Relaxed surfaces of CdZn2O3 (Cc)

Miller indices refer to the conventional cell with roughly a = 5.9 Å, b = 10.2 Å, c = 5.8 Å, beta = 108.8°. A slab's termination, or an adsorbate's site, needn't be the most stable one. Unless it was free, the lattice is the bulk crystal's, which may come from another functional.

A (010) slab (6 Cd, 18 O and 12 Zn atoms), relaxed in r2SCAN:
36
Lattice="5.7147 0 0 -1.837 5.4609 0 0 0 27.8614" pbc="T T F"
O 4.755 0.573 7.21
O 1.098 3.515 7.33
Cd -0.78 2.633 7.36
Zn 1.222 5.353 7.524
O 1.846 0.775 8.738
Zn 0.022 0.002 8.8
Zn 1.971 2.75 8.894
O 3.8 3.502 9.038
O 4.871 0.784 10.415
Cd 2.832 0.011 10.58
Zn -0.903 2.739 10.571
O 1.003 3.279 10.571
Zn 1.946 2.755 12.227
O 3.854 3.284 12.213
Cd 5.681 0.015 12.298
O 2.003 0.805 12.429
O 0.933 3.518 13.75
Zn -0.904 2.757 13.856
Zn 2.872 0.026 14.006
O 4.709 0.788 14.112
O 3.942 3.535 15.433
Zn 0.007 0.024 15.634
O 1.915 0.553 15.649
Cd 1.905 2.746 15.563
Zn 2.873 0.009 17.29
O 4.779 0.549 17.29
Cd 4.771 2.741 17.282
O 1.096 3.514 17.446
O 1.861 0.772 18.823
Zn 0.032 0.02 18.968
Zn 1.961 2.733 19.061
O 3.785 3.505 19.123
Zn -0.717 2.623 20.338
O 4.874 0.784 20.532
Cd 1.159 5.364 20.501
O 0.979 3.303 20.651

A (101) slab (14 Cd, 42 O and 28 Zn atoms), relaxed in r2SCAN with the first 36 atoms held:
84
Lattice="9.3193 0 0 0 10.0782 0 0 0 24.68" pbc="T T F"
O 3.538 0.818 10.539
O 8.198 4.221 10.539
Cd 4.598 5.923 10.64
Cd 9.258 9.194 10.64
Zn 4.626 2.462 10.67
Zn 9.285 2.578 10.67
Zn 9.285 5.869 10.662
O 8.014 7.386 10.687
O 3.355 7.732 10.687
Zn 4.625 9.248 10.662
O 8.138 0.992 10.793
O 3.478 4.047 10.793
O 1.194 5.857 12.213
O 5.853 9.26 12.213
Zn 6.941 0.83 12.336
Cd 2.254 0.884 12.314
Zn 2.281 4.209 12.336
Cd 6.913 4.155 12.314
Zn 2.281 7.501 12.345
Zn 6.941 7.617 12.345
O 5.67 2.347 12.361
O 1.01 2.692 12.361
O 5.793 6.031 12.467
O 1.134 9.086 12.467
O 8.169 0.818 13.887
O 3.509 4.221 13.887
Zn 9.256 2.462 14.019
Zn 4.597 2.578 14.019
Zn 4.596 5.869 14.011
Cd 9.229 5.923 13.988
O 3.326 7.386 14.035
O 7.985 7.732 14.035
Cd 4.569 9.194 13.988
Zn 9.256 9.248 14.011
O 3.449 0.992 14.141
O 8.109 4.047 14.141
O 8.283 0.815 7.215
O 3.624 4.224 7.215
O 3.526 1.014 7.376
O 8.186 4.025 7.376
Cd 9.021 5.915 7.386
O 3.428 7.359 7.409
O 8.088 7.758 7.409
Cd 4.361 9.202 7.386
Zn 9.091 2.428 7.614
Zn 4.431 2.611 7.614
Zn 4.473 5.832 7.576
Zn 9.133 9.286 7.576
O 5.934 5.849 8.84
O 1.275 9.269 8.84
Zn 2.344 0.847 8.935
Cd 6.916 0.837 8.928
Cd 2.257 4.202 8.928
Zn 7.004 4.192 8.935
O 1.089 2.36 9.044
O 5.748 2.679 9.044
Zn 6.956 7.532 8.993
Zn 2.296 7.586 8.993
O 1.116 6.038 9.077
O 5.776 9.08 9.077
O 5.831 5.865 15.575
O 1.172 9.253 15.575
Zn 2.231 0.83 15.713
O 1.033 2.387 15.67
O 5.692 2.652 15.67
Zn 6.891 4.209 15.713
Zn 6.898 7.519 15.708
Zn 2.238 7.598 15.708
Cd 6.946 0.859 15.76
Cd 2.287 4.18 15.76
O 1.109 6.005 15.848
O 5.769 9.112 15.848
Zn 4.358 2.477 17.082
Zn 9.018 2.562 17.082
Zn 8.948 5.844 17.08
Zn 4.288 9.274 17.08
O 3.476 0.852 17.235
O 8.136 4.187 17.235
Cd 4.463 5.931 17.307
O 8.011 7.423 17.314
O 3.351 7.694 17.314
Cd 9.123 9.186 17.307
O 8.217 0.962 17.543
O 3.557 4.077 17.543

A (33-1) slab (14 Cd, 42 O and 28 Zn atoms), relaxed in r2SCAN with the first 36 atoms held:
84
Lattice="5.8044 0 0 -0.1466 16.2513 0 0 0 24.6832" pbc="T T F"
O 4.521 3.507 10.524
O 0.625 6.059 10.57
Zn 0.791 0.083 10.703
Zn 2.684 2.791 10.693
Zn 4.555 5.493 10.665
Cd 0.675 8.242 10.667
O 2.8 8.77 10.722
Cd 2.662 10.951 10.711
O 4.748 11.635 10.696
Zn 4.582 13.619 10.723
O 2.625 0.817 10.803
O 0.606 14.36 10.825
O 5.526 0.668 12.238
O 3.47 14.368 12.191
Zn 3.65 0.102 12.332
Cd 5.575 2.851 12.334
O 1.896 3.379 12.389
Cd 1.758 5.56 12.378
O 3.843 6.245 12.363
Zn 3.678 8.228 12.39
Zn 5.544 10.944 12.37
Zn 1.633 13.652 12.36
O 5.506 8.969 12.492
O 1.574 11.677 12.47
O 2.566 8.977 13.858
O 4.475 11.528 13.905
Cd 0.854 0.17 14.045
O 2.939 0.854 14.03
Zn 4.64 5.553 14.037
Zn 0.729 8.261 14.027
Zn 2.6 10.962 13.999
Cd 4.524 13.712 14.001
Zn 2.774 2.838 14.057
O 0.67 6.287 14.137
O 0.845 14.239 14.056
O 4.602 3.578 14.159
O 2.539 0.637 7.217
O 4.764 3.327 7.328
O 0.372 14.414 7.269
Cd 2.773 2.693 7.445
O 0.884 6.24 7.404
Cd 4.779 5.407 7.506
O 2.595 8.853 7.485
O 4.41 11.586 7.463
Zn 2.806 10.682 7.638
Zn 4.673 13.408 7.607
Zn 0.715 16.207 7.59
Zn 0.916 8.08 7.67
O 5.423 8.91 8.848
O 1.529 11.448 8.878
Cd 1.554 13.627 8.938
Cd 3.69 0.082 8.984
Zn 5.618 2.798 9.002
Zn 1.702 5.474 9.01
Zn 3.604 8.151 9.003
Zn 5.469 10.884 8.955
O 5.743 0.827 9.064
O 1.653 3.51 9.137
O 3.537 6.194 9.119
O 3.647 14.158 9.074
O 1.648 3.564 15.548
O 3.574 6.154 15.584
Zn 1.717 5.532 15.666
Cd 3.656 8.328 15.68
O -0.049 8.861 15.744
O 1.857 11.727 15.679
Zn 3.704 0.194 15.769
O 5.543 0.898 15.819
Zn 5.607 2.874 15.757
Cd 5.6 11.037 15.775
Zn 1.713 13.692 15.756
O 3.515 14.476 15.807
Zn 0.791 16.227 17.041
Zn 1.107 8.126 17.114
Zn 2.875 10.948 17.143
Zn 4.693 13.645 17.094
Cd 2.828 2.808 17.242
Cd 4.86 5.545 17.231
O 0.586 14.387 17.19
O 2.601 0.741 17.274
O 1.004 6.291 17.334
O 4.793 3.472 17.428
O 2.618 9.142 17.439
O 4.463 11.842 17.458

A (22-1) slab (10 Cd, 30 O and 20 Zn atoms), relaxed in r2SCAN with the first 24 atoms held:
60
Lattice="5.8044 0 0 -1.0509 10.9877 0 0 0 26.3672" pbc="T T F"
O 3.529 6.975 10.943
Zn 1.695 6.234 10.955
Zn -0.171 3.554 11.387
O 1.657 4.301 11.375
O -0.006 1.589 11.661
Cd 3.713 0.915 11.78
Cd 0.675 9.218 12.147
O 2.8 9.748 12.121
O 0.625 7.045 12.383
Zn 4.555 6.5 12.563
O 4.521 4.516 12.725
Zn 2.684 3.834 13
Zn 0.791 1.159 13.42
O 2.625 1.9 13.408
O -0.298 10.214 13.841
Zn 3.678 9.466 13.852
O 3.843 7.501 14.127
Cd 1.758 6.827 14.246
Cd -0.23 4.143 14.613
O 1.896 4.672 14.587
O 5.526 1.97 14.849
Zn 3.65 1.425 15.028
O 2.566 10.429 15.19
Zn 0.729 9.747 15.465
O 0.065 9.184 7.111
Cd 3.956 8.514 7.255
O 3.45 6.471 7.426
O 1.428 3.956 7.885
Zn 1.806 5.789 7.892
Zn -0.045 2.951 8.344
O 5.407 1.147 8.516
Zn 3.805 0.251 8.789
Zn 0.767 8.754 8.781
O 2.644 9.367 8.901
Cd 4.619 6.048 9.192
O 0.854 6.8 9.263
Cd 2.633 3.339 9.594
O 4.711 3.913 9.687
O 2.553 1.173 9.915
Zn 0.698 0.56 10.02
O -0.356 9.608 10.286
Zn 3.63 8.877 10.539
Zn 4.68 7.065 15.804
O 0.688 7.822 15.953
Zn 2.789 4.424 16.339
O 4.616 5.184 16.345
O 2.926 2.448 16.591
Cd 0.882 1.718 16.737
Cd 3.671 10.127 17.021
O -0.006 10.537 17.153
O 3.548 7.909 17.286
Zn 1.749 7.21 17.552
Zn 0.057 4.497 17.671
O 1.716 5.325 17.692
Zn 3.955 1.89 18.13
O -0.233 2.782 18.301
Zn 1.195 10.054 18.598
O 3.744 0.131 18.724
Cd 4.946 7.82 18.75
O 1.063 8.249 19.161
